Relaxed point defects in HgCdTeS (R3m)

Each is one defect in a periodic cell, named by the atoms that it adds and removes. Nearby atoms may have rearranged, and its site needn't be the most stable one. Unless it was free, the lattice is the bulk crystal's, which may come from another functional.

One interstitial Zn atom (Cd12Hg12S12Te12Zn, charge +2), relaxed in r2SCAN+rVV10:
49
Lattice="-8.7535 2.5269 -7.1701 -2.1884 -8.8442 -7.1701 -10.9419 1.2635 7.1701" pbc="T T T"
S -10.924 -6.312 -11.686
Cd -10.952 -3.785 -11.133
Te -4.336 -7.628 -8.304
Te -15.239 -4.009 -8.257
Te -6.633 -3.834 -8.28
Te -10.852 -3.716 -8.29
Te -8.779 0.051 -8.304
Hg -4.448 -5.192 -7.082
Hg -12.932 -5.036 -7.067
Hg -17.56 -4.921 -7.077
Hg -6.721 -1.261 -7.087
Hg -10.948 -1.22 -7.115
Hg -8.801 2.494 -7.018
Hg -8.982 -5.186 -6.947
S -17.489 -5.1 -4.564
S -4.368 -5.033 -4.561
S -6.54 -1.273 -4.565
S -19.725 -1.23 -4.579
S -10.919 -1.235 -4.588
S -13.09 2.526 -4.59
S -13.079 -5.055 -4.547
S -8.694 -5.025 -4.477
S -15.336 -1.276 -4.407
Cd -15.273 -6.321 -3.966
Cd -17.618 -2.59 -4.011
Cd -13.041 -2.548 -3.98
Cd -6.565 1.242 -3.96
Cd -15.29 1.349 -3.984
Cd -10.895 -6.296 -3.922
Cd -6.514 -6.347 -3.93
Cd -8.75 -2.478 -3.931
Cd -4.334 -2.504 -3.936
Cd -10.933 1.265 -3.926
Zn -15.401 -1.311 -2.055
Te -10.999 -6.362 -1.103
Te -13.151 -2.53 -1.084
Te -4.383 -2.53 -1.101
Te -8.899 -2.352 -1.089
Te -15.331 1.247 -1.087
Te -10.867 1.306 -1.103
Te -6.452 1.301 -1.119
Hg -6.727 -3.888 -0.656
Hg -10.852 -3.913 0.072
Hg -4.337 -0.025 0.051
Hg -13.01 0.068 0.056
Hg -8.64 0.159 0.1
S -13.108 0.012 2.585
S -8.729 0.038 2.62
Cd -10.924 -1.23 3.2

One interstitial Zn atom (Cd12Hg12S12Te12Zn), relaxed in r2SCAN+rVV10:
49
Lattice="-8.7535 2.5269 -7.1701 -2.1884 -8.8442 -7.1701 -10.9419 1.2635 7.1701" pbc="T T T"
S -10.957 -6.329 -11.763
Cd -10.963 -3.847 -11.07
Te -4.306 -7.729 -8.33
Te -15.309 -3.924 -8.253
Te -6.497 -3.746 -8.312
Te -8.843 0.137 -8.33
Te -8.63 -7.452 -8.243
Te -10.778 -3.75 -8.247
Hg -11.074 -1.18 -7.255
Hg -17.5 -5.177 -7.064
Hg -21.691 -4.94 -7.1
Hg -12.998 -4.946 -7.144
Hg -4.474 -5.362 -7.049
Hg -8.64 -4.981 -6.976
Hg -6.876 -1.185 -7.036
S -15.38 -1.299 -4.737
S -11.063 -1.25 -4.688
S -13.178 2.418 -4.683
S -13.071 -5.005 -4.598
S -4.437 -5.309 -4.51
S -17.513 -5.084 -4.535
S -8.735 -5.04 -4.471
S -19.724 -1.258 -4.534
S -6.817 -1.186 -4.5
Cd -4.409 -2.547 -4.284
Cd -15.242 -6.266 -4
Cd -17.531 -2.543 -4.008
Cd -13.219 -2.491 -3.992
Cd -15.329 1.168 -3.985
Cd -10.981 1.239 -4.046
Cd -6.614 -6.49 -3.916
Cd -10.937 -6.314 -3.938
Cd -8.934 -2.477 -3.908
Cd -6.621 1.276 -3.895
Te -4.472 -2.581 -1.381
Te -10.738 1.374 -1.215
Te -10.794 -6.229 -1.094
Te -13.215 -2.489 -1.14
Te -8.862 -2.453 -1.077
Te -15.325 1.169 -1.134
Hg -6.666 -3.855 -0.18
Hg -4.374 -0.162 -0.078
Hg -8.581 0.062 0.028
Hg -12.817 0.174 0.01
Hg -11.046 -3.717 0.105
Zn -15.284 -1.247 0.309
S -12.925 0.112 2.55
S -8.676 0.027 2.575
Cd -10.849 -1.23 3.168

One interstitial Zn atom (Cd12Hg12S12Te12Zn, charge +1, atomic moments summing to 0.6 μB), loosely relaxed in r2SCAN+rVV10:
49
Lattice="-8.7535 2.5269 -7.1701 -2.1884 -8.8442 -7.1701 -10.9419 1.2635 7.1701" pbc="T T T"
S -10.954 -6.326 -11.727
Cd -10.947 -3.827 -11.073
Te -4.3 -7.82 -8.329
Te -15.267 -3.934 -8.263
Te -6.565 -3.786 -8.275
Te -10.79 -3.707 -8.25
Te -8.92 0.193 -8.334
Hg -11.134 -1.15 -7.208
Hg -4.517 -5.453 -7.091
Hg -12.964 -4.949 -7.109
Hg -6.987 -1.179 -7.083
Hg -17.46 -5.103 -7.036
Hg -21.637 -4.91 -7.047
Hg -8.791 -5.074 -6.939
S -15.337 -1.275 -4.735
S -11.019 -1.26 -4.658
S -13.165 2.458 -4.655
S -4.397 -5.205 -4.558
S -13.083 -5.027 -4.57
S -6.707 -1.206 -4.552
S -17.501 -5.061 -4.519
S -19.696 -1.261 -4.517
S -8.721 -5.036 -4.447
Cd -4.384 -2.533 -4.331
Cd -15.27 -6.296 -3.994
Cd -17.483 -2.517 -3.979
Cd -13.194 -2.503 -3.974
Cd -15.326 1.192 -3.973
Cd -10.981 1.239 -4.036
Cd -6.58 -6.43 -3.921
Cd -10.938 -6.32 -3.924
Cd -8.86 -2.485 -3.92
Cd -6.597 1.276 -3.902
Te -4.504 -2.605 -1.398
Te -10.725 1.383 -1.203
Te -10.784 -6.223 -1.089
Te -13.203 -2.537 -1.11
Te -8.849 -2.409 -1.091
Te -15.372 1.211 -1.112
Te -6.407 1.355 -1.083
Hg -6.704 -3.873 -0.185
Zn -15.348 -1.269 0.013
Hg -4.377 -0.231 -0.034
Hg -12.824 0.181 -0.04
Hg -10.957 -3.719 0.134
Hg -8.565 0.093 0.062
S -13.018 0.061 2.511
S -8.702 0.023 2.598
Cd -10.894 -1.238 3.172
